Relaxed surfaces of Fe5Ge2 (R-3m)

Miller indices refer to the conventional cell with roughly a = 4.1 Å, c = 17.6 Å. A slab's termination, or an adsorbate's site, needn't be the most stable one. Unless it was free, the lattice is the bulk crystal's, which may come from another functional.

A (10-17) slab (25 Fe and 10 Ge atoms, net moment 65 μB), relaxed in r2SCAN:
35
Lattice="4.0687 0 0 -2.0344 10.1737 0 0 0 22.7301" pbc="T T F"
Ge 0 6.039 6.925
Fe 0 0.217 7.158
Ge 2.034 1.641 7.159
Fe 0 3.128 7.297
Fe 2.034 4.57 7.327
Fe 2.034 7.381 7.321
Fe 0 8.9 7.275
Fe 2.034 3.122 9.21
Ge 2.034 8.958 9.209
Fe 2.034 0.134 9.267
Fe 0 1.594 9.284
Fe 2.034 6.015 9.334
Fe 0 7.384 9.316
Ge 0 4.485 9.414
Ge 2.034 1.66 11.161
Fe 0 5.976 11.336
Fe 0 8.875 11.297
Fe 0 0.082 11.433
Fe 0 2.981 11.394
Fe 2.034 4.479 11.365
Ge 2.034 7.298 11.569
Ge 0 4.472 13.316
Fe 0 1.573 13.414
Fe 2.034 2.943 13.396
Fe 0 7.363 13.446
Ge 2.034 0 13.521
Fe 2.034 5.835 13.52
Fe 2.034 8.823 13.464
Fe 2.034 1.577 15.409
Fe 2.034 4.387 15.403
Fe 0 5.829 15.433
Fe 0 0.057 15.456
Ge 2.034 7.316 15.571
Fe 0 8.74 15.572
Ge 0 2.918 15.805

A (10-17) slab with O added as an adsorbate (50 Fe, 20 Ge and 1 O atoms, net moment 130.7 μB), relaxed in r2SCAN with the first 42 atoms held:
71
Lattice="8.1374 0 0 -2.0344 10.1737 0 0 0 22.7301" pbc="T T F"
Ge 0 6.039 5.675
Ge 4.069 6.039 5.675
Fe 0 0.217 5.908
Fe 4.069 0.217 5.908
Ge 2.034 1.641 5.909
Ge 6.103 1.641 5.909
Fe 0 3.128 6.047
Fe 4.069 3.128 6.047
Fe 0 8.9 6.025
Fe 4.069 8.9 6.025
Fe 2.034 4.57 6.077
Fe 6.103 4.57 6.077
Fe 2.034 7.381 6.071
Fe 6.103 7.381 6.071
Fe 2.034 0.134 8.017
Fe 6.103 0.134 8.017
Fe 0 1.594 8.034
Fe 4.069 1.594 8.034
Fe 2.034 3.122 7.96
Fe 6.103 3.122 7.96
Ge 2.034 8.958 7.959
Ge 6.103 8.958 7.959
Fe 2.034 6.015 8.084
Fe 6.103 6.015 8.084
Fe 0 7.384 8.066
Fe 4.069 7.384 8.066
Ge 0 4.485 8.164
Ge 4.069 4.485 8.164
Ge 2.034 1.66 9.911
Ge 6.103 1.66 9.911
Fe 0 8.875 10.047
Fe 4.069 8.875 10.047
Fe 0 2.981 10.144
Fe 4.069 2.981 10.144
Fe 2.034 4.479 10.115
Fe 6.103 4.479 10.115
Fe 0 5.976 10.086
Fe 4.069 5.976 10.086
Fe 0 0.082 10.183
Fe 4.069 0.082 10.183
Ge 2.034 7.298 10.319
Ge 6.103 7.298 10.319
Fe 6.107 2.975 12.107
Ge 0.008 4.479 12.062
Ge 4.064 4.476 12.053
Fe 4.071 7.336 12.149
Ge 2.035 0.026 12.237
Ge 6.104 0.018 12.156
Fe -0.025 1.574 12.209
Fe 4.097 1.575 12.217
Fe 2.035 2.926 12.167
Fe 0.003 7.357 12.193
Fe 2.033 5.838 12.257
Fe 6.107 5.832 12.255
Fe 2.047 8.824 12.285
Fe 6.095 8.82 12.291
Fe 6.112 4.398 14.144
Fe 4.067 5.853 14.149
Fe 2.044 1.501 14.185
Fe 6.107 1.742 14.165
Fe 2.037 4.428 14.156
Fe 0.007 5.815 14.189
Fe 4.109 0.058 14.324
Fe 8.106 0.073 14.319
Fe 4.076 8.534 14.28
Fe -0.005 8.804 14.311
Ge 6.164 7.229 14.375
Ge 1.977 7.25 14.375
Ge 0.064 2.989 14.544
Ge 4.016 2.997 14.539
O 6.107 0.071 15.116

A (10-17) slab (50 Fe and 20 Ge atoms, net moment 130.5 μB), relaxed in r2SCAN with the first 42 atoms held:
70
Lattice="8.1374 0 0 -2.0344 10.1737 0 0 0 22.7301" pbc="T T F"
Ge 0 6.039 5.675
Ge 4.069 6.039 5.675
Fe 0 0.217 5.908
Fe 4.069 0.217 5.908
Ge 2.034 1.641 5.909
Ge 6.103 1.641 5.909
Fe 0 3.128 6.047
Fe 4.069 3.128 6.047
Fe 0 8.9 6.025
Fe 4.069 8.9 6.025
Fe 2.034 4.57 6.077
Fe 6.103 4.57 6.077
Fe 2.034 7.381 6.071
Fe 6.103 7.381 6.071
Fe 2.034 0.134 8.017
Fe 6.103 0.134 8.017
Fe 0 1.594 8.034
Fe 4.069 1.594 8.034
Fe 2.034 3.122 7.96
Fe 6.103 3.122 7.96
Ge 2.034 8.958 7.959
Ge 6.103 8.958 7.959
Fe 2.034 6.015 8.084
Fe 6.103 6.015 8.084
Fe 0 7.384 8.066
Fe 4.069 7.384 8.066
Ge 0 4.485 8.164
Ge 4.069 4.485 8.164
Ge 2.034 1.66 9.911
Ge 6.103 1.66 9.911
Fe 0 8.875 10.047
Fe 4.069 8.875 10.047
Fe 0 2.981 10.144
Fe 4.069 2.981 10.144
Fe 2.034 4.479 10.115
Fe 6.103 4.479 10.115
Fe 0 5.976 10.086
Fe 4.069 5.976 10.086
Fe 0 0.082 10.183
Fe 4.069 0.082 10.183
Ge 2.034 7.298 10.319
Ge 6.103 7.298 10.319
Ge 4.068 4.472 12.048
Fe 2.03 2.942 12.147
Fe 6.108 2.953 12.145
Ge 0.001 4.473 12.081
Fe -0.005 1.572 12.155
Fe 4.073 1.577 12.181
Fe -0.002 7.365 12.191
Fe 4.071 7.361 12.204
Fe 2.034 8.819 12.209
Fe 6.105 8.823 12.222
Ge 2.036 0.005 12.262
Fe 2.035 5.838 12.28
Fe 6.102 5.833 12.267
Ge 4.068 10.168 12.28
Fe -0.008 0.103 14.187
Fe 2.089 1.566 14.163
Fe 6.046 1.59 14.157
Fe 1.989 4.379 14.157
Fe 6.144 4.395 14.161
Fe 4.057 5.8 14.177
Fe 0.009 5.86 14.189
Fe 2.04 10.167 14.219
Ge 2.036 7.338 14.329
Ge 6.099 7.297 14.317
Fe 4.086 8.725 14.337
Fe -0.019 8.756 14.318
Ge 0 2.833 14.553
Ge 4.065 3.01 14.552
